Relaxed surfaces of B3NLa (I4/mmm)

Miller indices refer to the conventional cell with roughly a = 4.1 Å, c = 14.1 Å. A slab's termination, or an adsorbate's site, needn't be the most stable one. Unless it was free, the lattice is the bulk crystal's, which may come from another functional.

A (001) slab (12 B, 4 La and 4 N atoms), relaxed in r2SCAN:
20
Lattice="4.0644 0 0 0 4.0644 0 0 0 28.2556" pbc="T T F"
N 0.527 4.048 7.844
La 1.884 2.016 8.365
B 0.149 4.048 9.228
B 0.09 1.204 10.501
B 0.09 2.828 10.501
B 2.933 4.048 10.456
B 1.311 4.048 10.569
B 0.045 4.048 11.764
La 2.141 2.016 12.724
N 3.961 4.048 13.195
N 2.143 2.016 15.065
La 3.962 4.048 15.536
B 1.995 2.016 16.496
B 0.728 2.016 17.692
B 1.949 0.796 17.759
B 3.171 2.016 17.805
B 1.949 3.236 17.759
B 1.891 2.016 19.032
La 0.155 4.048 19.896
N 1.513 2.016 20.416

A (112) slab (24 B, 8 La and 8 N atoms), relaxed in r2SCAN:
40
Lattice="5.7479 0 0 0 7.7838 0 0 0 25.3951" pbc="T T F"
B 0 1.144 8.13
B 0.762 7.404 8.183
B 4.986 7.404 8.183
La 2.874 1.989 8.454
N 0 2.445 8.49
B 2.028 6.985 9.104
B 3.72 6.985 9.104
N 2.874 4.105 9.288
La 0 4.77 9.33
B 2.874 5.507 9.557
B 2.874 0.079 10.426
B 2.006 6.423 10.794
B 3.742 6.423 10.794
N 2.874 1.456 10.878
La 0 0.934 10.956
N 0 3.142 11.774
La 2.874 3.648 11.831
B 0.873 5.977 11.888
B 4.875 5.977 11.888
B 0 4.496 12.244
B 0 6.827 13.152
B 0.873 5.346 13.507
B 4.875 5.346 13.507
N 0 0.397 13.621
La 2.874 7.675 13.564
La 0 2.605 14.439
N 2.874 2.083 14.517
B 2.006 4.9 14.601
B 3.742 4.9 14.601
B 2.874 3.46 14.97
B 2.874 5.816 15.838
La 0 6.553 16.065
N 2.874 7.218 16.108
B 2.028 4.338 16.291
B 3.72 4.338 16.291
N 0 1.094 16.905
La 2.874 1.551 16.941
B 0.762 3.919 17.212
B 4.986 3.919 17.212
B 0 2.395 17.265

A (110) slab (24 B, 8 La and 8 N atoms), relaxed in r2SCAN with the first 12 atoms held:
40
Lattice="5.7479 0 0 -2.874 7.2338 0 0 0 26.2718" pbc="T T F"
B 2.01 0 11.558
B 3.738 0 11.558
B 0.864 0 12.704
B 4.884 0 12.704
B 0 1.257 13.568
La 2.874 2.207 13.568
N 0 2.691 13.568
N 2.874 4.543 13.568
La 0 5.027 13.568
B 2.874 5.977 13.568
B 0.864 0 14.432
B 4.884 0 14.432
B 0 1.336 7.983
B 2.874 5.898 7.983
La 2.874 2.186 8.138
N 0 2.692 8.066
N 2.874 4.542 8.066
La 0 5.048 8.138
B 0.917 0 8.465
B 4.831 0 8.465
B 1.979 0 9.79
B 3.769 0 9.79
B 2.874 1.239 10.689
N 2.874 2.68 10.661
N 0 4.554 10.661
B 0 5.995 10.689
La 0 2.178 10.797
La 2.874 5.055 10.797
B 1.995 0 15.611
B 3.753 0 15.611
N 2.874 2.679 16.163
N 0 4.555 16.163
La 0 2.199 16.289
La 2.874 5.035 16.289
B 2.874 1.284 16.426
B 0 5.95 16.426
B 2.003 0 17.378
B 3.745 0 17.378
B 0.754 0 18.314
B 4.993 0 18.314

A (211) slab (36 B, 12 La and 12 N atoms), relaxed in r2SCAN:
60
Lattice="7.7838 0 0 -3.1834 8.5125 0 0 0 26.1474" pbc="T T F"
B 1.032 0.562 8.198
N 2.2 1.159 8.331
B 6.008 4.459 8.354
B 4.737 7.479 8.384
La 4.506 1.961 8.61
B 7.24 0.299 8.677
B 5.385 6.034 8.712
La 0.926 3.372 9.12
B 4.492 4.603 9.29
N 3.197 3.965 9.384
B -0.927 5.473 9.584
B 5.976 4.019 10.038
N 0.407 5.851 10.007
B 6.992 1.095 10.12
La 2.578 6.713 10.248
B 5.356 5.536 10.477
B 6.362 2.615 10.75
La -1.128 8.212 10.695
N 4.198 0.642 10.824
B 5.525 1.11 11.095
B 0.073 1.966 11.407
N 1.372 2.537 11.634
B 7.009 0.49 11.786
La 3.588 3.323 11.953
B 4.903 6.121 11.966
B 6.369 1.996 12.344
La -0.09 4.834 12.416
B 4.258 7.626 12.546
N 2.105 5.618 12.807
B 3.44 6.127 12.94
B -2.023 7.016 13.207
N -0.688 7.526 13.341
B 4.943 5.518 13.601
La 1.507 8.309 13.732
B 6.015 2.636 13.803
La 1.012 1.309 14.195
B 4.298 7.023 14.181
B 5.375 4.141 14.361
N 3.228 2.094 14.514
B 4.528 2.665 14.741
B -0.925 3.521 15.052
N 0.403 3.99 15.323
B 6.022 2.016 15.398
La 2.545 4.932 15.453
B 3.845 7.608 15.67
La -1.161 6.43 15.899
B 5.392 3.536 16.028
B 6.409 0.612 16.109
N 1.01 7.293 16.141
B 2.344 7.671 16.563
N 1.403 0.666 16.763
B 0.108 0.029 16.857
La 3.674 1.26 17.028
B 3.815 7.11 17.435
La 0.094 2.67 17.538
B 5.144 4.332 17.47
B 6.376 0.172 17.793
N 2.4 3.472 17.816
B 4.464 5.665 17.763
B 3.568 4.069 17.949
